Relaxed structures: PbGeO3/NaSbO3 on NaSbO3(001)

Each layer is strained to the substrate's lattice, and an alloy is one ordered cell. In a superlattice, the layers' middles were held while the interfaces relaxed.

A superlattice of the two layers (Ge13Na11O72Pb13Sb11), relaxed in r2SCAN:
120
Lattice="5.426 0 0 0 5.426 0 0 0 46.1058" pbc="T T T"
Ge 2.684 2.698 0.117
Sb 0.001 5.412 0.079
O 3.868 1.212 0.215
O 4.203 3.865 0.215
Na 5.409 2.567 1.878
O 2.312 2.8 1.918
Na 2.727 5.253 1.878
O 0.421 0.101 1.966
O 3.799 1.08 3.52
O 4.34 3.802 3.518
Sb 2.717 2.704 3.836
Sb 5.415 5.419 3.877
O 1.098 1.595 4.189
O 1.609 4.306 4.183
Na 2.67 0.202 5.756
O 3.184 2.584 5.764
Na 0.037 2.909 5.76
O 4.942 5.293 5.779
O 1.101 1.603 7.338
O 1.612 4.316 7.338
Sb 0 0 7.681
Sb 2.713 2.713 7.681
O 3.814 1.11 8.024
O 4.325 3.823 8.024
O 0.473 0.125 9.601
Na 5.388 2.51 9.601
O 2.24 2.838 9.601
Na 2.751 5.223 9.601
O 3.814 1.11 11.178
O 4.325 3.823 11.178
Sb 0 0 11.522
Sb 2.713 2.713 11.522
O 1.101 1.603 11.865
O 1.612 4.316 11.865
Na 2.675 0.203 13.442
O 3.186 2.588 13.442
Na 0.038 2.916 13.442
O 4.953 5.301 13.442
O 1.097 1.606 15.011
O 1.613 4.322 15.043
Sb 5.418 0.006 15.355
Sb 2.715 2.71 15.354
O 3.802 1.101 15.686
O 4.325 3.821 15.706
O 0.422 0.16 17.274
Na 5.4 2.541 17.294
O 2.273 2.782 17.273
Na 2.727 5.233 17.272
O 3.794 1.097 18.937
O 4.311 3.829 18.913
Sb 0.003 0.003 19.197
Sb 2.693 2.707 19.2
O 1.628 4.348 19.336
O 1.05 1.655 19.514
O 2.996 2.753 21.161
O 5.25 5.316 21.167
Pb 2.714 0.013 21.351
Na 5.408 2.756 21.39
O 1.339 1.382 22.957
O 1.367 4.072 22.986
Ge 5.423 0.002 23.071
O 4.067 1.352 23.143
Ge 2.73 2.718 23.068
O 4.06 4.086 23.184
O 0.076 0.016 24.986
Pb 0.006 2.709 24.966
O 2.641 2.703 24.988
Pb 2.73 5.422 25.018
Ge 0.012 0.001 26.902
O 1.359 1.357 26.945
O 4.073 1.357 26.876
Ge 2.709 2.712 26.901
O 1.359 4.07 26.933
O 4.069 4.074 26.865
Pb 0 2.713 28.814
O 2.739 2.718 28.818
Pb 2.718 5.425 28.821
O 5.403 5.423 28.818
Ge 0 0 30.732
O 1.355 1.358 30.728
O 4.068 1.355 30.735
Ge 2.713 2.713 30.732
O 1.358 4.071 30.728
O 4.071 4.068 30.735
O 0.005 0 32.653
Pb 2.713 0 32.653
Pb 0 2.713 32.653
O 2.708 2.713 32.653
Ge 0 0 34.575
O 1.355 1.358 34.579
O 4.068 1.355 34.572
Ge 2.713 2.713 34.575
O 1.358 4.071 34.579
O 4.071 4.068 34.572
Pb 2.713 0 36.497
O 5.421 0 36.497
Pb 0 2.713 36.497
O 2.718 2.713 36.497
Ge 0.006 0.001 38.404
O 1.355 1.364 38.391
O 4.069 1.363 38.433
Ge 2.709 2.714 38.412
O 1.359 4.076 38.391
O 4.069 4.075 38.432
O 0.05 0.011 40.314
Pb 0.001 2.711 40.315
O 2.663 2.726 40.335
Pb 2.715 5.424 40.315
Ge 5.413 0.008 42.211
O 4.088 1.374 42.174
O 4.063 4.098 42.175
O 1.354 1.356 42.301
Ge 2.727 2.724 42.265
O 1.346 4.081 42.301
Pb 2.694 0.032 44.13
Pb 0.001 2.731 44.126
O 5.297 0.008 44.161
O 2.846 2.711 44.16
O 1.238 1.517 45.934
O 1.526 4.175 45.938
